Relaxed structures: Cd3Ga3Bi3SeS2

In Cd3Ga3Bi3SeS2, every Ga atom was replaced by Al or In. Each began in the structure of Cd3Ga3Bi3SeS2, and the atoms and the lattice relaxed within its symmetry.

Cd3Al3Bi3SeS2 (Cm), relaxed in PBEsol (our DFT code):
{"group": "Cm", "cell": {"a": 7.549, "b": 13.077, "c": 7.421, "beta": 109.8}, "sites": [["Al", "2a", 0.1604, 0, 0.4809], ["Al", "4b", 0.1559, 0.3334, 0.4682], ["Bi", "2a", 0.0386, 0.5, 0.6106], ["Bi", "4b", 0.0358, 0.1682, 0.6103], ["Cd", "2a", 0.1631, 0.5, 0.0158], ["Cd", "4b", 0.1766, 0.1725, 0.0161], ["S", "4b", 0.046, 0.334, 0.1388], ["Se", "2a", 0.0452, 0, 0.1337]]}

Cd3Al3Bi3SeS2 (Cm), relaxed in HSE06 (our DFT code):
{"group": "Cm", "cell": {"a": 7.59, "b": 13.147, "c": 7.467, "beta": 109.79}, "sites": [["Al", "2a", 0.1727, 0, 0.5185], ["Al", "4b", 0.1771, 0.3334, 0.5309], ["Bi", "2a", 0.2957, 0.5, 0.3916], ["Bi", "4b", 0.2981, 0.1681, 0.3918], ["Cd", "2a", 0.1705, 0.5, 0.9861], ["Cd", "4b", 0.1577, 0.1722, 0.9859], ["S", "4b", 0.2862, 0.3339, 0.8579], ["Se", "2a", 0.2872, 0, 0.8632]]}

Cd3Al3Bi3SeS2 (Cm), relaxed in LDA (CP2K):
{"group": "Cm", "cell": {"a": 7.472, "b": 12.943, "c": 7.353, "beta": 109.78}, "sites": [["Al", "2a", 0.1724, 0, 0.5174], ["Al", "4b", 0.1768, 0.3334, 0.5299], ["Bi", "2a", 0.2953, 0.5, 0.3906], ["Bi", "4b", 0.2978, 0.1681, 0.3908], ["Cd", "2a", 0.1703, 0.5, 0.9863], ["Cd", "4b", 0.1578, 0.1721, 0.986], ["S", "4b", 0.2868, 0.334, 0.8596], ["Se", "2a", 0.2877, 0, 0.8651]]}

Cd3In3Bi3SeS2 (Cm), relaxed in PBEsol (our DFT code):
{"group": "Cm", "cell": {"a": 7.782, "b": 13.488, "c": 7.707, "beta": 109.61}, "sites": [["Bi", "2a", 0.0442, 0.5, 0.6263], ["Bi", "4b", 0.0406, 0.1675, 0.6257], ["Cd", "2a", 0.1639, 0.5, 0.021], ["Cd", "4b", 0.1787, 0.1727, 0.0207], ["In", "2a", 0.1602, 0, 0.4778], ["In", "4b", 0.1555, 0.333, 0.4688], ["S", "4b", 0.0396, 0.3338, 0.1191], ["Se", "2a", 0.0387, 0, 0.1141]]}

Cd3In3Bi3SeS2 (Cm), relaxed in BEEF-vdW (VASP):
{"group": "Cm", "cell": {"a": 8.041, "b": 13.928, "c": 7.922, "beta": 109.75}, "sites": [["Bi", "2a", 0.0429, 0.5, 0.6236], ["Bi", "4b", 0.0401, 0.1678, 0.6229], ["Cd", "2a", 0.1634, 0.5, 0.0191], ["Cd", "4b", 0.1776, 0.1727, 0.0186], ["In", "2a", 0.1606, 0, 0.4796], ["In", "4b", 0.1562, 0.3332, 0.4696], ["S", "4b", 0.0407, 0.3339, 0.1227], ["Se", "2a", 0.0396, 0, 0.1178]]}

Cd3In3Bi3SeS2 (Cm), relaxed in HSE06 (our DFT code):
{"group": "Cm", "cell": {"a": 7.856, "b": 13.608, "c": 7.75, "beta": 109.74}, "sites": [["Bi", "2a", 0.0422, 0.5, 0.6227], ["Bi", "4b", 0.0401, 0.1679, 0.6225], ["Cd", "2a", 0.1631, 0.5, 0.0174], ["Cd", "4b", 0.1773, 0.1725, 0.0176], ["In", "2a", 0.1604, 0, 0.4809], ["In", "4b", 0.1571, 0.3334, 0.4716], ["S", "4b", 0.0408, 0.3338, 0.1226], ["Se", "2a", 0.0398, 0, 0.118]]}

Cd3In3Bi3SeS2 (Cm), relaxed in LDA (CP2K):
{"group": "Cm", "cell": {"a": 7.717, "b": 13.371, "c": 7.633, "beta": 109.66}, "sites": [["Bi", "2a", 0.0435, 0.5, 0.6252], ["Bi", "4b", 0.0406, 0.1679, 0.6248], ["Cd", "2a", 0.1642, 0.5, 0.0188], ["Cd", "4b", 0.1774, 0.1722, 0.0188], ["In", "2a", 0.1605, 0, 0.4806], ["In", "4b", 0.1564, 0.3333, 0.4703], ["S", "4b", 0.0398, 0.3339, 0.1198], ["Se", "2a", 0.0392, 0, 0.1157]]}

Cd3Al3Bi3SeS2 (Cm), held on the lattice of Cd3Ga3Bi3SeS2, relaxed in r2SCAN (our DFT code):
{"group": "Cm", "cell": {"a": 7.563, "b": 13.101, "c": 7.51, "beta": 109.59}, "sites": [["Al", "2a", 0.1603, 0, 0.4805], ["Al", "4b", 0.1559, 0.3334, 0.468], ["Bi", "2a", 0.0383, 0.5, 0.6098], ["Bi", "4b", 0.0356, 0.1682, 0.6095], ["Cd", "2a", 0.1624, 0.5, 0.0127], ["Cd", "4b", 0.1753, 0.1724, 0.0129], ["S", "4b", 0.0474, 0.334, 0.1431], ["Se", "2a", 0.0465, 0, 0.1378]]}

Cd3Al3Bi3SeS2 (Cm), held on the lattice of Cd3Ga3Bi3SeS2, relaxed in PBEsol (our DFT code):
{"group": "Cm", "cell": {"a": 7.518, "b": 13.022, "c": 7.461, "beta": 109.6}, "sites": [["Al", "2a", 0.1603, 0, 0.4804], ["Al", "4b", 0.1556, 0.3334, 0.4673], ["Bi", "2a", 0.0391, 0.5, 0.6114], ["Bi", "4b", 0.036, 0.1682, 0.6112], ["Cd", "2a", 0.1628, 0.5, 0.0147], ["Cd", "4b", 0.1761, 0.1725, 0.0149], ["S", "4b", 0.0463, 0.334, 0.1397], ["Se", "2a", 0.0456, 0, 0.135]]}

Cd3Al3Bi3SeS2 (Cm), held on the lattice of Cd3Ga3Bi3SeS2, relaxed in HSE06 (our DFT code):
{"group": "Cm", "cell": {"a": 7.571, "b": 13.115, "c": 7.516, "beta": 109.6}, "sites": [["Al", "2a", 0.1729, 0, 0.519], ["Al", "4b", 0.1773, 0.3334, 0.5317], ["Bi", "2a", 0.2953, 0.5, 0.3909], ["Bi", "4b", 0.2979, 0.1682, 0.3911], ["Cd", "2a", 0.1707, 0.5, 0.9872], ["Cd", "4b", 0.1581, 0.1722, 0.987], ["S", "4b", 0.2858, 0.3339, 0.8568], ["Se", "2a", 0.2868, 0, 0.8619]]}

Cd3Al3Bi3SeS2 (Cm), held on the lattice of Cd3Ga3Bi3SeS2, relaxed in LDA (CP2K):
{"group": "Cm", "cell": {"a": 7.445, "b": 12.897, "c": 7.392, "beta": 109.6}, "sites": [["Al", "2a", 0.1725, 0, 0.5178], ["Al", "4b", 0.1771, 0.3334, 0.5307], ["Bi", "2a", 0.2949, 0.5, 0.3899], ["Bi", "4b", 0.2977, 0.1682, 0.3901], ["Cd", "2a", 0.1705, 0.5, 0.9874], ["Cd", "4b", 0.1582, 0.1721, 0.9871], ["S", "4b", 0.2865, 0.334, 0.8588], ["Se", "2a", 0.2873, 0, 0.8638]]}
